Relaxed point defects in ScCu2GeSi (P4/nmm)

Each is one defect in a periodic cell, named by the atoms that it adds and removes. Nearby atoms may have rearranged, and its site needn't be the most stable one. Unless it was free, the lattice is the bulk crystal's, which may come from another functional.

One interstitial H atom (Cu8Ge4HSc4Si4), relaxed in r2SCAN with the lattice free:
21
Lattice="-3.8526 -3.855 0.0032 0 7.71 -0.0065 0 -19.2663 -10.2" pbc="T T T"
Cu -2.883 -16.452 -10.152
Cu -2.885 -20.307 -10.149
Si -0.958 -16.348 -8.83
Si -0.958 -12.636 -8.826
H -0.958 -10.851 -8.563
Sc -2.888 -14.503 -7.646
Sc -2.88 -10.648 -7.65
Ge -0.958 -12.614 -6.471
Ge -0.958 -8.729 -6.498
Cu -2.878 -8.738 -5.06
Cu -2.891 -4.883 -5.063
Cu -0.958 -2.956 -5.078
Cu -0.958 -6.818 -5.043
Ge -2.89 -6.809 -3.628
Ge -2.878 -2.954 -3.631
Sc -0.958 -4.885 -2.448
Sc -0.958 -1.03 -2.442
Si -2.875 -2.968 -1.31
Si -2.893 0.887 -1.313
Cu -0.958 0.94 -0.035
Cu -0.958 4.77 -0.014
